Relaxed surfaces of HfGe (Pnma)

Miller indices refer to the conventional cell with roughly a = 7.0 Å, b = 3.9 Å, c = 5.4 Å. A slab's termination, or an adsorbate's site, needn't be the most stable one. Unless it was free, the lattice is the bulk crystal's, which may come from another functional.

A (210) slab (12 Ge and 12 Hf atoms), relaxed in r2SCAN:
24
Lattice="5.3296 0 0 0 10.4761 0 0 0 20.9988" pbc="T T F"
Ge 4.498 4.759 7.362
Ge 3.496 9.997 7.362
Hf 3.376 2.172 7.811
Hf 4.618 7.41 7.811
Ge 0.797 2.825 7.929
Ge 1.868 8.063 7.929
Hf 0.718 0.085 8.22
Hf 1.947 5.323 8.22
Ge 4.556 1.833 10.126
Ge 3.438 7.071 10.126
Hf 4.628 4.549 10.235
Hf 3.366 9.787 10.235
Hf 1.963 2.39 10.764
Hf 0.702 7.628 10.764
Ge 1.892 5.106 10.872
Ge 0.773 10.344 10.872
Hf 4.612 1.617 12.778
Hf 3.383 6.855 12.778
Ge 3.462 4.115 13.07
Ge 4.532 9.353 13.07
Hf 0.711 4.767 13.188
Hf 1.953 10.005 13.188
Ge 1.833 2.181 13.637
Ge 0.831 7.419 13.637

A (210) slab with H added as an adsorbate (12 Ge, 1 H and 12 Hf atoms), relaxed in r2SCAN with the first 12 atoms held:
25
Lattice="5.3296 0 0 0 10.4761 0 0 0 20.9988" pbc="T T F"
Ge 4.498 4.759 6.112
Ge 3.496 9.997 6.112
Hf 3.376 2.172 6.561
Hf 4.618 7.41 6.561
Ge 0.797 2.825 6.679
Ge 1.868 8.063 6.679
Hf 0.718 0.085 6.97
Hf 1.947 5.323 6.97
Ge 4.556 1.833 8.876
Ge 3.438 7.071 8.876
Hf 4.628 4.549 8.985
Hf 3.366 9.787 8.985
Hf 1.948 2.385 9.494
Hf 0.706 7.627 9.506
Ge 1.876 5.11 9.631
Ge 0.779 10.336 9.611
Hf 4.607 1.598 11.522
Hf 3.503 6.775 11.564
Ge 3.395 4.029 11.675
Ge 4.57 9.342 11.858
Hf 1.996 10.066 11.915
Hf 0.653 4.841 11.973
Ge 1.047 7.539 12.297
Ge 1.793 2.211 12.399
H 4.586 5.842 12.941

A (210) slab with H added as an adsorbate (12 Ge, 1 H and 12 Hf atoms), relaxed in r2SCAN with the first 12 atoms held:
25
Lattice="5.3296 0 0 0 10.4761 0 0 0 20.9988" pbc="T T F"
Ge 4.498 4.759 6.112
Ge 3.496 9.997 6.112
Hf 3.376 2.172 6.561
Hf 4.618 7.41 6.561
Ge 0.797 2.825 6.679
Ge 1.868 8.063 6.679
Hf 0.718 0.085 6.97
Hf 1.947 5.323 6.97
Ge 4.556 1.833 8.876
Ge 3.438 7.071 8.876
Hf 4.628 4.549 8.985
Hf 3.366 9.787 8.985
Hf 1.97 2.403 9.496
Hf 0.694 7.636 9.501
Ge 0.774 10.354 9.616
Ge 1.876 5.119 9.675
Hf 4.605 1.664 11.518
Hf 3.361 6.933 11.531
Ge 3.444 4.153 11.77
Ge 4.541 9.405 11.843
Hf 1.964 10.047 11.926
Hf 0.683 4.797 12.131
Ge 1.853 2.21 12.352
Ge 0.799 7.497 12.377
H 0.809 4.725 13.972

A (210) slab with N added as an adsorbate (12 Ge, 12 Hf and 1 N atoms), relaxed in r2SCAN with the first 12 atoms held:
25
Lattice="5.3296 0 0 0 10.4761 0 0 0 20.9988" pbc="T T F"
Ge 4.498 4.759 6.112
Ge 3.496 9.997 6.112
Hf 3.376 2.172 6.561
Hf 4.618 7.41 6.561
Ge 0.797 2.825 6.679
Ge 1.868 8.063 6.679
Hf 0.718 0.085 6.97
Hf 1.947 5.323 6.97
Ge 4.556 1.833 8.876
Ge 3.438 7.071 8.876
Hf 4.628 4.549 8.985
Hf 3.366 9.787 8.985
Hf 1.95 2.393 9.507
Hf 0.716 7.642 9.502
Ge 1.868 5.109 9.625
Ge 0.772 10.348 9.62
Hf 4.604 1.635 11.515
Ge 3.39 4.047 11.627
Hf 3.535 6.822 11.635
Ge 4.543 9.412 11.724
Hf 1.976 10.074 11.946
Hf 0.68 4.833 12.024
Ge 1.786 2.196 12.433
Ge 1.054 7.574 12.509
N 5.006 6.333 12.972
